Relaxed structures from a DFT study of these cases:
- the reaction OH* + aniline → NHPh* + H2O on a disordered RuO2 layer on Ru(0001), with 3.8 OH per nm² (a model of ruthenium's native oxide)
- the reaction aniline → NHPh* + H* (by N-H scission) on a disordered RuO2 layer on Ru(0001), with 3.8 OH per nm² (a model of ruthenium's native oxide)
- aniline adsorbed on a disordered RuO2 layer on Ru(0001), with 3.8 OH per nm² (a model of ruthenium's native oxide)

They can include metastable forms and reference structures, such as a clean host or a free molecule. Learned potentials proposed many of the starting structures, and made any amorphous part.

A slab (C6H13NO35Ru91, net moment 3.7 μB), relaxed in r2SCAN+rVV10 with the first 25 atoms held:
146
Lattice="13.485 0 0 -6.7425 11.6784 0 0 0 30" pbc="T T F"
Ru 1.348 0.779 6
Ru 4.045 0.779 6
Ru 6.742 0.779 6
Ru 9.44 0.779 6
Ru 12.136 0.779 6
Ru 0 3.114 6
Ru 2.697 3.114 6
Ru 5.394 3.114 6
Ru 8.091 3.114 6
Ru 10.788 3.114 6
Ru -1.348 5.45 6
Ru 1.348 5.45 6
Ru 4.045 5.45 6
Ru 6.742 5.45 6
Ru 9.44 5.45 6
Ru -2.697 7.786 6
Ru 0 7.786 6
Ru 2.697 7.786 6
Ru 5.394 7.786 6
Ru 8.091 7.786 6
Ru -4.045 10.121 6
Ru -1.348 10.121 6
Ru 1.348 10.121 6
Ru 4.045 10.121 6
Ru 6.742 10.121 6
Ru 5.384 1.561 8.031
Ru 1.338 3.898 8.024
Ru 4.034 3.902 8.039
Ru 9.433 3.879 8.013
Ru -2.68 6.225 8.021
Ru -0.019 6.245 8.031
Ru -4.043 8.545 8.04
Ru -1.347 8.568 8.048
Ru 1.357 8.574 8.047
Ru 6.743 8.558 8.014
Ru -5.374 10.918 8.034
Ru -2.701 10.891 8.034
Ru 0.007 1.536 8.071
Ru 8.097 1.548 8.066
Ru 10.78 1.545 8.074
Ru 2.662 1.563 8.074
Ru -1.36 3.897 8.057
Ru 6.745 3.882 8.059
Ru 2.73 6.24 8.052
Ru 5.41 6.208 8.073
Ru 8.073 6.237 8.053
Ru 4.07 8.591 8.069
Ru 0.006 10.891 8.067
Ru 2.714 10.887 8.102
Ru 5.392 10.912 8.064
Ru 9.438 5.42 10.032
Ru 1.345 5.529 10.024
Ru 6.681 0.756 10.111
Ru 4.032 0.87 10.099
Ru 5.384 3.091 10.105
Ru 8.098 3.059 10.113
Ru 10.742 3.095 10.058
Ru -0.033 3.191 10.074
Ru 2.6 3.168 10.133
Ru 6.773 5.358 10.144
Ru -2.691 7.738 10.087
Ru 5.431 7.7 10.137
Ru -0.013 7.799 10.113
Ru 2.776 7.792 10.109
Ru 8.165 7.782 10.121
Ru -3.984 10.064 10.099
Ru -1.302 10.133 10.147
Ru 6.826 10.249 10.056
Ru 9.43 0.847 10.199
Ru 12.155 0.812 10.174
Ru -1.302 5.442 10.166
Ru 4.102 5.457 10.157
Ru 1.25 10.025 10.187
Ru 1.299 0.834 10.253
Ru 4.253 10.055 10.284
O 2.623 10.776 11.404
O -0.592 4.279 11.768
O -2.744 9.886 11.818
O 8.86 2.179 11.945
O 9.496 5.133 11.95
O 6.572 0.58 12.03
O 3.99 1.317 11.974
O 1.186 6.093 11.988
O 5.701 7.403 12.039
O 2.241 3.482 12.1
O 8.459 7.662 12.117
O 2.985 7.959 12.079
O 11.897 1.098 12.195
Ru 6.84 8.93 12.244
O 5.103 9.971 12.227
O 1.305 1.045 12.286
Ru 4.112 3.28 12.338
O 6.882 4.807 12.278
Ru -3.912 11.515 12.345
O 4.158 5.296 12.393
Ru 6.55 11.369 12.359
Ru 6.842 2.479 12.458
Ru -3.007 8.044 12.627
Ru -2.151 5.521 12.704
Ru -0.281 7.512 12.661
Ru -0.832 10.431 12.75
Ru 1.724 9.408 12.774
O -5.383 10.263 12.929
Ru 0.854 4.555 13.146
Ru 2.649 6.438 13.243
O 10.979 3.685 13.261
Ru 8.246 5.882 13.251
Ru 5.789 5.992 13.469
O 5.322 2.752 13.563
O -1.441 8.708 13.582
Ru 12.054 2.112 13.793
Ru 9.298 2.808 13.755
O -0.545 5.834 13.781
O -3.395 6.547 13.821
O 1.265 7.825 13.831
O 0.677 10.592 13.825
O -2.441 11.27 13.861
O 0.122 3.018 14.039
H 4.569 0.488 14.118
H 7.698 0.788 14.142
H 3.812 10.517 14.092
O 7.633 1.763 14.238
O 8.423 4.311 14.335
O 7.13 7.07 14.307
H 3.824 8.883 14.282
O 12.816 0.26 14.365
O 4.281 6.986 14.43
N 3.238 9.721 14.363
O 2.273 4.893 14.596
H 0.126 0.338 14.91
O 10.553 1.982 14.88
H 6.375 4.179 15.012
O 5.664 4.839 14.981
H 4.254 6.555 15.298
H 1.832 5.206 15.397
H 9.597 0.318 15.675
C 2.715 9.857 15.689
H 2.452 7.747 15.984
C 2.542 11.124 16.233
C 2.343 8.731 16.419
C 1.998 11.266 17.501
C 1.802 8.88 17.687
H 8.611 0.58 17.914
H 1.513 8.001 18.25
C 1.624 10.146 18.233
H 1.196 10.256 19.221

A slab (C6H13NO35Ru91, net moment 5.3 μB), relaxed in r2SCAN+rVV10 with the first 25 atoms held:
146
Lattice="13.485 0 0 -6.7425 11.6784 0 0 0 30" pbc="T T F"
Ru 1.348 0.779 6
Ru 4.045 0.779 6
Ru 6.742 0.779 6
Ru 9.44 0.779 6
Ru 12.136 0.779 6
Ru 0 3.114 6
Ru 2.697 3.114 6
Ru 5.394 3.114 6
Ru 8.091 3.114 6
Ru 10.788 3.114 6
Ru -1.348 5.45 6
Ru 1.348 5.45 6
Ru 4.045 5.45 6
Ru 6.742 5.45 6
Ru 9.44 5.45 6
Ru -2.697 7.786 6
Ru 0 7.786 6
Ru 2.697 7.786 6
Ru 5.394 7.786 6
Ru 8.091 7.786 6
Ru -4.045 10.121 6
Ru -1.348 10.121 6
Ru 1.348 10.121 6
Ru 4.045 10.121 6
Ru 6.742 10.121 6
Ru 2.677 1.574 8.046
Ru 5.392 1.566 8.041
Ru 1.337 3.894 8.019
Ru 4.034 3.895 8.043
Ru 9.432 3.88 8.016
Ru -2.683 6.229 8.028
Ru -0.022 6.244 8.03
Ru 1.355 8.565 8.027
Ru 6.746 8.559 8.02
Ru -5.382 10.901 8.036
Ru -2.696 10.903 8.044
Ru -0.004 1.542 8.058
Ru 8.099 1.548 8.062
Ru 10.784 1.537 8.072
Ru -1.361 3.894 8.052
Ru 6.745 3.884 8.058
Ru 2.732 6.236 8.051
Ru 5.408 6.205 8.074
Ru 8.074 6.237 8.058
Ru -4.046 8.557 8.076
Ru -1.353 8.567 8.053
Ru 4.071 8.588 8.073
Ru -0.001 10.899 8.053
Ru 2.718 10.889 8.097
Ru 5.399 10.907 8.086
Ru 9.435 5.419 10.041
Ru 1.346 5.512 10.016
Ru 1.346 0.78 10.098
Ru 4.015 0.832 10.084
Ru 6.688 0.755 10.111
Ru 2.595 3.146 10.135
Ru 5.388 3.085 10.116
Ru 8.089 3.052 10.111
Ru 10.745 3.088 10.053
Ru -0.035 3.184 10.066
Ru 6.765 5.357 10.146
Ru -2.669 7.732 10.126
Ru 5.424 7.688 10.143
Ru -0.006 7.802 10.108
Ru 2.778 7.779 10.11
Ru 8.15 7.766 10.143
Ru 1.257 10.029 10.132
Ru -3.97 10.108 10.122
Ru -1.299 10.143 10.116
Ru 6.828 10.22 10.097
Ru 9.432 0.849 10.197
Ru 12.173 0.816 10.194
Ru -1.305 5.429 10.153
Ru 4.092 5.428 10.157
Ru 4.243 10.036 10.296
O 2.612 10.761 11.376
O -0.622 4.232 11.761
O 8.87 2.179 11.945
O -2.976 10.051 11.92
O 6.571 0.538 12.026
O 3.89 1.156 12.05
O 9.453 5.104 11.956
O 1.195 6.03 11.973
O 5.651 7.349 12.046
O 1.281 0.795 12.09
O 2.195 3.366 12.121
O 3.009 7.867 12.078
O 11.863 1.081 12.205
O 8.369 7.634 12.15
Ru 4.07 3.148 12.338
O 6.86 4.759 12.29
Ru 6.763 8.883 12.292
O 4.996 9.905 12.262
Ru 6.837 2.433 12.438
O 4.136 5.192 12.402
Ru 6.443 11.291 12.408
Ru -0.264 7.459 12.612
Ru -3.146 8.14 12.627
Ru 1.718 9.303 12.617
Ru -2.208 5.511 12.684
Ru -0.821 10.41 12.734
Ru -3.942 11.551 12.961
Ru 0.816 4.516 13.136
O -5.559 10.209 13.136
Ru 2.645 6.371 13.249
O 10.961 3.715 13.348
Ru 8.201 5.846 13.265
O 5.319 2.66 13.541
Ru 5.743 5.928 13.483
O -1.472 8.66 13.465
O -0.571 5.826 13.736
O 0.761 10.49 13.715
Ru 12 2.1 13.807
Ru 9.275 2.788 13.776
O -3.425 6.584 13.77
O 1.282 7.772 13.777
O 0.09 2.983 14.045
O -2.247 11.124 14.04
H 7.749 0.741 14.095
O 7.629 1.703 14.224
H 1.916 1.989 14.252
O 7.07 7.008 14.339
O 12.858 0.313 14.446
O 8.391 4.28 14.368
O 4.24 6.916 14.439
H 4.79 0.25 14.497
N 2.082 1.038 14.584
O 2.219 4.85 14.618
H 1.14 0.655 14.757
O 10.497 1.914 14.892
H 5.456 11.456 14.905
H 6.369 4.125 15.005
O 5.621 4.744 14.983
H 4.187 6.501 15.312
H 1.767 5.201 15.397
H 3.725 2.979 15.453
C 2.865 1.027 15.784
C 3.696 2.1 16.087
H -4.566 10.748 16.34
C -3.925 11.582 16.606
C 4.494 2.039 17.224
H 5.146 2.873 17.454
C -3.131 11.537 17.741
C 4.455 0.922 18.049
H -3.162 10.663 18.379
H 5.082 0.876 18.931

A slab (C6H13NO35Ru91, net moment 4.5 μB), relaxed in r2SCAN+rVV10 with the first 25 atoms held:
146
Lattice="13.485 0 0 -6.7425 11.6784 0 0 0 30" pbc="T T F"
Ru 1.348 0.779 6
Ru 4.045 0.779 6
Ru 6.742 0.779 6
Ru 9.44 0.779 6
Ru 12.136 0.779 6
Ru 0 3.114 6
Ru 2.697 3.114 6
Ru 5.394 3.114 6
Ru 8.091 3.114 6
Ru 10.788 3.114 6
Ru -1.348 5.45 6
Ru 1.348 5.45 6
Ru 4.045 5.45 6
Ru 6.742 5.45 6
Ru 9.44 5.45 6
Ru -2.697 7.786 6
Ru 0 7.786 6
Ru 2.697 7.786 6
Ru 5.394 7.786 6
Ru 8.091 7.786 6
Ru -4.045 10.121 6
Ru -1.348 10.121 6
Ru 1.348 10.121 6
Ru 4.045 10.121 6
Ru 6.742 10.121 6
Ru 5.378 1.56 8.037
Ru 1.348 3.894 8.031
Ru 9.439 3.883 7.999
Ru -2.681 6.226 8.022
Ru -0.019 6.239 8.034
Ru 8.073 6.238 8.05
Ru -4.045 8.544 8.038
Ru -1.351 8.57 8.049
Ru 1.353 8.564 8.033
Ru 6.741 8.56 8.018
Ru -5.379 10.915 8.036
Ru -2.704 10.901 8.039
Ru -0.002 10.888 8.046
Ru 0.005 1.54 8.068
Ru 8.101 1.548 8.054
Ru 10.787 1.545 8.068
Ru 2.677 1.582 8.097
Ru -1.359 3.894 8.057
Ru 4.037 3.891 8.053
Ru 6.738 3.886 8.062
Ru 2.728 6.229 8.058
Ru 5.405 6.21 8.072
Ru 4.071 8.587 8.064
Ru 2.711 10.887 8.097
Ru 5.393 10.914 8.071
Ru 9.434 5.414 10.033
Ru 1.334 5.527 10.036
Ru 6.686 0.745 10.098
Ru 4.03 0.876 10.147
Ru 5.426 3.069 10.125
Ru 8.074 3.066 10.09
Ru 10.734 3.088 10.054
Ru -0.034 3.191 10.072
Ru 6.766 5.368 10.136
Ru -2.697 7.735 10.085
Ru 5.415 7.687 10.147
Ru -0.02 7.797 10.103
Ru 2.771 7.79 10.097
Ru 8.156 7.779 10.123
Ru 1.25 10.027 10.134
Ru -4.008 10.071 10.09
Ru -1.303 10.123 10.146
Ru 6.819 10.258 10.07
Ru 1.322 0.819 10.203
Ru 12.171 0.81 10.19
Ru 9.448 0.852 10.189
Ru 2.611 3.178 10.219
Ru -1.314 5.44 10.16
Ru 4.104 5.436 10.172
Ru 4.25 10.049 10.275
O 2.614 10.77 11.372
O -0.619 4.267 11.768
O -2.729 9.849 11.777
O 9.03 2.159 11.944
O 6.619 0.477 12.005
O 3.955 1.294 12.037
O 9.472 5.092 11.951
O 1.136 6.135 11.994
O 2.103 3.47 12.127
O 5.64 7.389 12.054
O 8.41 7.645 12.129
O 2.982 7.95 12.066
O 1.284 0.974 12.248
O 11.899 1.125 12.217
O 6.854 4.859 12.218
Ru 6.78 8.917 12.242
O 5.043 9.955 12.23
Ru 6.958 2.363 12.344
O 4.076 5.277 12.439
Ru 6.493 11.349 12.39
Ru -3.931 11.464 12.354
Ru 3.982 3.24 12.463
Ru -3.049 8.039 12.634
Ru 1.703 9.387 12.648
Ru -2.2 5.526 12.709
Ru -0.315 7.541 12.666
Ru -0.803 10.368 12.772
O -5.433 10.235 12.912
Ru 0.757 4.613 13.169
Ru 8.204 5.864 13.241
Ru 2.599 6.487 13.271
O 5.525 2.766 13.35
O 10.994 3.732 13.388
Ru 5.738 5.983 13.462
O -1.488 8.688 13.614
Ru 12.044 2.11 13.839
Ru 9.331 2.78 13.783
O -0.61 5.898 13.803
O -3.448 6.536 13.824
O 1.265 7.876 13.822
O 0.764 10.544 13.795
O -2.451 11.119 13.789
H 7.819 0.703 14.102
O 0.081 3.059 14.084
H 4.503 0.273 14.245
O 7.701 1.673 14.194
O 8.369 4.255 14.304
O 7.089 7.011 14.339
O 12.875 0.299 14.41
O 4.234 6.975 14.434
N 3.466 3.083 14.651
H 2.572 3.549 14.782
O 1.943 5.217 14.784
H 5.443 11.446 14.828
O 10.538 1.916 14.924
H 4.217 3.733 14.95
H 1.458 1.393 15.001
H 6.453 4.244 15.029
O 5.643 4.781 14.992
H 1.335 5.731 15.336
H 4.177 6.6 15.325
C 3.517 1.88 15.392
C 2.369 1.09 15.502
H 5.587 2.11 15.938
C 4.7 1.498 16.034
H -5.229 10.997 16.327
C -4.337 11.607 16.259
C 4.719 0.33 16.79
C -3.165 11.223 16.904
H 5.636 0.033 17.283
H -3.139 10.309 17.484

A slab (C6H13NO35Ru91, net moment 5 μB), relaxed in r2SCAN+rVV10 with the first 25 atoms held:
146
Lattice="13.485 0 0 -6.7425 11.6784 0 0 0 30" pbc="T T F"
Ru 1.348 0.779 6
Ru 4.045 0.779 6
Ru 6.742 0.779 6
Ru 9.44 0.779 6
Ru 12.136 0.779 6
Ru 0 3.114 6
Ru 2.697 3.114 6
Ru 5.394 3.114 6
Ru 8.091 3.114 6
Ru 10.788 3.114 6
Ru -1.348 5.45 6
Ru 1.348 5.45 6
Ru 4.045 5.45 6
Ru 6.742 5.45 6
Ru 9.44 5.45 6
Ru -2.697 7.786 6
Ru 0 7.786 6
Ru 2.697 7.786 6
Ru 5.394 7.786 6
Ru 8.091 7.786 6
Ru -4.045 10.121 6
Ru -1.348 10.121 6
Ru 1.348 10.121 6
Ru 4.045 10.121 6
Ru 6.742 10.121 6
Ru 5.387 1.563 8.028
Ru 1.342 3.899 8.029
Ru 9.426 3.867 8.028
Ru -2.679 6.227 8.014
Ru -0.018 6.245 8.035
Ru 8.081 6.246 8.031
Ru -4.045 8.548 8.045
Ru -1.352 8.566 8.047
Ru 1.348 8.564 8.038
Ru 6.744 8.558 8.019
Ru -5.37 10.917 8.036
Ru -2.706 10.893 8.038
Ru 0.009 1.538 8.069
Ru 10.781 1.534 8.085
Ru 2.671 1.565 8.071
Ru 8.102 1.552 8.081
Ru -1.361 3.892 8.059
Ru 4.046 3.902 8.054
Ru 6.751 3.87 8.056
Ru 2.726 6.238 8.051
Ru 5.397 6.221 8.056
Ru 4.071 8.595 8.072
Ru -0.003 10.897 8.061
Ru 2.716 10.883 8.098
Ru 5.395 10.911 8.063
Ru 9.431 5.425 10.005
Ru 1.342 5.526 10.029
Ru 6.672 0.748 10.107
Ru 4.039 0.871 10.109
Ru 5.383 3.089 10.117
Ru 10.743 3.084 10.078
Ru -0.022 3.183 10.074
Ru 2.625 3.176 10.133
Ru 6.761 5.404 10.083
Ru 4.088 5.466 10.147
Ru -2.701 7.724 10.089
Ru 5.418 7.71 10.149
Ru -0.03 7.799 10.115
Ru 2.768 7.796 10.102
Ru 8.155 7.784 10.135
Ru 1.246 10.025 10.141
Ru -3.973 10.055 10.115
Ru -1.304 10.127 10.136
Ru 6.831 10.243 10.056
Ru 1.319 0.834 10.217
Ru 9.426 0.848 10.231
Ru 12.176 0.832 10.188
Ru 8.111 3.032 10.179
Ru -1.305 5.45 10.167
Ru 4.249 10.066 10.283
O 2.593 10.741 11.393
O -0.619 4.286 11.736
O 8.913 2.063 11.929
O 9.477 5.113 11.898
O -2.791 9.808 11.857
O 6.5 0.523 12.018
O 4.007 1.318 11.987
O 1.149 6.071 11.999
O 12.004 1.154 12.136
O 2.29 3.458 12.097
O 6.71 5.09 12.054
O 5.61 7.482 12.081
O 2.961 7.936 12.085
O 1.339 1.035 12.24
O 8.429 7.631 12.162
Ru 6.816 8.963 12.248
O 5.096 10.018 12.234
Ru 4.169 3.251 12.392
O 4.105 5.295 12.367
Ru 6.548 11.407 12.358
Ru -3.897 11.51 12.355
Ru 6.988 2.314 12.649
Ru -2.181 5.47 12.695
Ru -0.331 7.458 12.699
Ru -3.043 7.959 12.669
Ru 1.66 9.33 12.658
Ru -0.86 10.356 12.758
O -5.393 10.272 12.915
O 10.945 3.554 13.127
Ru 0.846 4.497 13.13
Ru 8.147 5.79 13.145
Ru 2.617 6.419 13.254
Ru 5.703 6.059 13.454
O 5.399 2.663 13.639
O -1.485 8.651 13.637
O 8.021 3.866 13.687
O -0.573 5.763 13.795
O -3.457 6.411 13.831
O 1.25 7.808 13.832
O 0.724 10.52 13.777
Ru 9.469 2.539 13.949
O 0.122 2.955 13.868
O -2.428 11.26 13.864
Ru 11.937 2.055 13.958
H 4.608 0.486 14.062
H 7.876 0.472 14.095
O 7.76 1.431 14.318
O 13.032 0.325 14.4
O 10.469 0.935 14.356
O 7.172 6.902 14.362
O 4.193 6.996 14.467
O 2.243 4.854 14.595
H 5.674 3.95 14.711
H 5.634 11.404 14.785
O 5.537 4.881 14.961
H 4.152 6.467 15.281
H 1.79 5.182 15.383
H 9.987 4.698 15.456
C 10.223 3.669 15.705
H -1.115 4.031 15.711
C -1.875 3.274 15.854
C 9.214 2.801 16.147
H 8.186 3.143 16.2
C 11.898 2.122 16.614
H 7.668 0.888 16.72
C 9.562 1.577 16.834
H -0.549 1.875 16.802
C 10.898 1.296 17.115
N 8.55 0.766 17.193
H 2.018 11.511 17.505
H 11.155 0.388 17.647

A slab (C6H13NO35Ru91, net moment 5.3 μB), relaxed in r2SCAN+rVV10 with the first 25 atoms held:
146
Lattice="13.485 0 0 -6.7425 11.6784 0 0 0 30" pbc="T T F"
Ru 1.348 0.779 6
Ru 4.045 0.779 6
Ru 6.742 0.779 6
Ru 9.44 0.779 6
Ru 12.136 0.779 6
Ru 0 3.114 6
Ru 2.697 3.114 6
Ru 5.394 3.114 6
Ru 8.091 3.114 6
Ru 10.788 3.114 6
Ru -1.348 5.45 6
Ru 1.348 5.45 6
Ru 4.045 5.45 6
Ru 6.742 5.45 6
Ru 9.44 5.45 6
Ru -2.697 7.786 6
Ru 0 7.786 6
Ru 2.697 7.786 6
Ru 5.394 7.786 6
Ru 8.091 7.786 6
Ru -4.045 10.121 6
Ru -1.348 10.121 6
Ru 1.348 10.121 6
Ru 4.045 10.121 6
Ru 6.742 10.121 6
Ru 2.677 1.573 8.047
Ru 5.392 1.566 8.041
Ru 1.337 3.894 8.019
Ru 4.034 3.895 8.043
Ru 9.432 3.879 8.016
Ru -2.683 6.229 8.028
Ru -0.022 6.244 8.03
Ru 1.355 8.565 8.027
Ru 6.746 8.559 8.02
Ru -5.382 10.901 8.036
Ru -2.696 10.903 8.044
Ru -0.004 1.542 8.058
Ru 8.099 1.548 8.062
Ru 10.784 1.537 8.072
Ru -1.361 3.894 8.053
Ru 6.745 3.884 8.058
Ru 2.732 6.236 8.051
Ru 5.408 6.205 8.074
Ru 8.074 6.237 8.058
Ru -4.046 8.557 8.076
Ru -1.353 8.567 8.053
Ru 4.071 8.588 8.072
Ru -0.001 10.899 8.053
Ru 2.718 10.889 8.097
Ru 5.399 10.907 8.086
Ru 9.435 5.418 10.041
Ru 1.346 5.512 10.016
Ru 1.345 0.78 10.098
Ru 4.015 0.832 10.084
Ru 6.688 0.755 10.111
Ru 2.596 3.145 10.135
Ru 5.387 3.084 10.116
Ru 8.089 3.052 10.111
Ru 10.745 3.088 10.053
Ru -0.035 3.184 10.066
Ru 6.765 5.357 10.146
Ru -2.669 7.732 10.125
Ru 5.424 7.688 10.143
Ru -0.006 7.802 10.107
Ru 2.778 7.779 10.109
Ru 8.15 7.766 10.143
Ru 1.256 10.029 10.132
Ru -3.971 10.108 10.121
Ru -1.3 10.143 10.117
Ru 6.828 10.22 10.097
Ru 9.432 0.848 10.197
Ru 12.173 0.816 10.194
Ru -1.305 5.43 10.154
Ru 4.092 5.428 10.157
Ru 4.243 10.036 10.296
O 2.612 10.761 11.376
O -0.622 4.232 11.761
O 8.872 2.18 11.945
O -2.974 10.05 11.919
O 6.572 0.537 12.026
O 9.455 5.103 11.956
O 1.196 6.03 11.973
O 5.652 7.349 12.046
O 1.282 0.794 12.091
O 3.89 1.155 12.05
O 2.195 3.365 12.121
O 8.371 7.634 12.15
O 3.008 7.867 12.077
O 11.863 1.081 12.206
Ru 4.069 3.147 12.338
O 6.861 4.759 12.289
Ru 6.764 8.883 12.292
O 4.997 9.904 12.262
Ru 6.838 2.433 12.437
O 4.136 5.191 12.401
Ru 6.443 11.29 12.409
Ru -0.263 7.459 12.613
Ru -3.144 8.139 12.625
Ru 1.719 9.303 12.618
Ru -2.206 5.511 12.685
Ru -0.819 10.41 12.735
Ru -3.941 11.549 12.961
Ru 0.817 4.516 13.136
O -5.558 10.208 13.136
Ru 2.646 6.37 13.249
Ru 8.202 5.845 13.265
O 10.963 3.715 13.351
O 5.321 2.66 13.539
Ru 5.744 5.928 13.483
O -1.471 8.661 13.465
O -0.569 5.826 13.738
O 0.762 10.49 13.716
Ru 12.001 2.099 13.808
Ru 9.277 2.788 13.777
O -3.425 6.584 13.77
O 1.283 7.773 13.778
O 0.093 2.981 14.044
O -2.246 11.124 14.04
H 7.75 0.74 14.094
O 7.63 1.703 14.224
H 1.894 1.976 14.256
O 7.071 7.007 14.339
O 12.855 0.309 14.446
O 8.392 4.279 14.368
O 4.241 6.917 14.438
H 4.79 0.25 14.498
N 2.078 1.028 14.588
O 2.219 4.851 14.618
H 1.142 0.632 14.769
O 10.499 1.914 14.893
H 5.449 11.453 14.899
H 6.368 4.124 15.004
O 5.622 4.745 14.982
H 4.188 6.501 15.311
H 3.702 2.993 15.433
H 1.766 5.203 15.396
C 2.87 1.033 15.783
C 3.69 2.118 16.073
H -4.533 10.75 16.358
C -3.9 11.593 16.612
C 4.5 2.073 17.202
H 5.144 2.917 17.42
C -3.094 11.564 17.74
C 4.483 0.96 18.034
H -3.109 10.694 18.384
H 5.119 0.928 18.91

A slab (C6H13NO35Ru91, net moment 2.4 μB), relaxed in r2SCAN+rVV10 with the first 25 atoms held:
146
Lattice="13.485 0 0 -6.7425 11.6784 0 0 0 30" pbc="T T F"
Ru 1.348 0.779 6
Ru 4.045 0.779 6
Ru 6.742 0.779 6
Ru 9.44 0.779 6
Ru 12.136 0.779 6
Ru 0 3.114 6
Ru 2.697 3.114 6
Ru 5.394 3.114 6
Ru 8.091 3.114 6
Ru 10.788 3.114 6
Ru -1.348 5.45 6
Ru 1.348 5.45 6
Ru 4.045 5.45 6
Ru 6.742 5.45 6
Ru 9.44 5.45 6
Ru -2.697 7.786 6
Ru 0 7.786 6
Ru 2.697 7.786 6
Ru 5.394 7.786 6
Ru 8.091 7.786 6
Ru -4.045 10.121 6
Ru -1.348 10.121 6
Ru 1.348 10.121 6
Ru 4.045 10.121 6
Ru 6.742 10.121 6
Ru 5.385 1.561 8.028
Ru 1.339 3.899 8.024
Ru 4.035 3.901 8.04
Ru 9.432 3.881 8.014
Ru -2.68 6.231 8.03
Ru -0.016 6.246 8.031
Ru 1.354 8.566 8.034
Ru 6.747 8.557 8.018
Ru -5.369 10.914 8.036
Ru -2.703 10.888 8.038
Ru 0.006 1.536 8.065
Ru 8.099 1.548 8.063
Ru 10.782 1.545 8.069
Ru 2.667 1.567 8.069
Ru -1.36 3.894 8.054
Ru 6.745 3.882 8.06
Ru 2.731 6.237 8.053
Ru 5.411 6.209 8.074
Ru 8.074 6.24 8.057
Ru -4.039 8.543 8.053
Ru -1.355 8.565 8.059
Ru 4.074 8.589 8.067
Ru -0.003 10.892 8.058
Ru 2.714 10.888 8.101
Ru 5.393 10.914 8.065
Ru 9.435 5.422 10.037
Ru 1.345 5.529 10.025
Ru 6.684 0.752 10.102
Ru 4.031 0.87 10.093
Ru 5.388 3.089 10.106
Ru 8.091 3.059 10.112
Ru 10.742 3.094 10.054
Ru -0.03 3.188 10.068
Ru 2.6 3.17 10.138
Ru 6.77 5.358 10.146
Ru -2.682 7.723 10.13
Ru 5.427 7.694 10.146
Ru -0.013 7.804 10.113
Ru 2.78 7.792 10.103
Ru 8.172 7.777 10.144
Ru 1.251 10.031 10.143
Ru -3.967 10.056 10.122
Ru -1.303 10.136 10.144
Ru 6.824 10.256 10.055
Ru 1.31 0.833 10.214
Ru 12.163 0.813 10.176
Ru 9.434 0.854 10.198
Ru -1.3 5.435 10.157
Ru 4.103 5.454 10.159
Ru 4.256 10.053 10.274
O 2.615 10.769 11.376
O -0.583 4.261 11.759
O 8.872 2.168 11.945
O 9.473 5.1 11.95
O -2.792 9.887 11.873
O 6.579 0.563 12.019
O 3.969 1.34 11.957
O 1.187 6.097 11.99
O 2.234 3.482 12.106
O 5.681 7.392 12.052
O 8.421 7.653 12.143
O 3.001 7.953 12.078
O 1.28 1.026 12.244
O 11.882 1.12 12.194
Ru 6.803 8.929 12.225
O 5.064 9.969 12.223
Ru 4.105 3.288 12.342
O 6.86 4.806 12.281
O 4.15 5.298 12.41
Ru 6.51 11.368 12.362
Ru -3.911 11.535 12.359
Ru 6.848 2.459 12.454
Ru -2.168 5.495 12.678
Ru -0.277 7.518 12.652
Ru 1.709 9.37 12.654
Ru -3.06 8.085 12.791
Ru -0.792 10.421 12.76
O -5.419 10.271 12.883
Ru 0.847 4.56 13.148
O 10.985 3.686 13.304
Ru 8.235 5.845 13.255
Ru 2.653 6.453 13.256
Ru 5.774 5.99 13.494
O 5.325 2.737 13.552
O -1.403 8.701 13.634
Ru 12.052 2.104 13.808
Ru 9.301 2.773 13.764
O -0.564 5.849 13.754
O 1.296 7.837 13.816
O 0.783 10.574 13.764
O -2.341 11.348 13.782
O -3.383 6.451 13.854
H 4.673 0.573 14.017
O 0.107 3.027 14.037
H 7.739 0.75 14.101
O 7.639 1.719 14.223
O 8.398 4.265 14.336
O 12.857 0.279 14.386
O 4.265 6.985 14.441
O 7.138 7.033 14.351
O 2.242 4.929 14.616
H 8.464 8.649 14.75
H 5.393 11.432 14.757
O 10.536 1.923 14.885
N -4.016 8.741 14.882
H 6.35 4.158 15.009
O 5.642 4.823 14.994
H 4.205 6.559 15.309
H -3.685 7.874 15.297
H -5.489 10.944 15.277
H 1.795 5.267 15.403
C -3.674 9.856 15.691
C -4.529 10.952 15.778
H -1.789 9.009 16.278
C -2.45 9.865 16.358
C 2.612 0.4 16.484
H 1.948 1.256 16.528
C 3.849 0.431 17.119
C -2.065 10.992 17.066
H -1.105 11.004 17.569
H 4.164 1.317 17.657
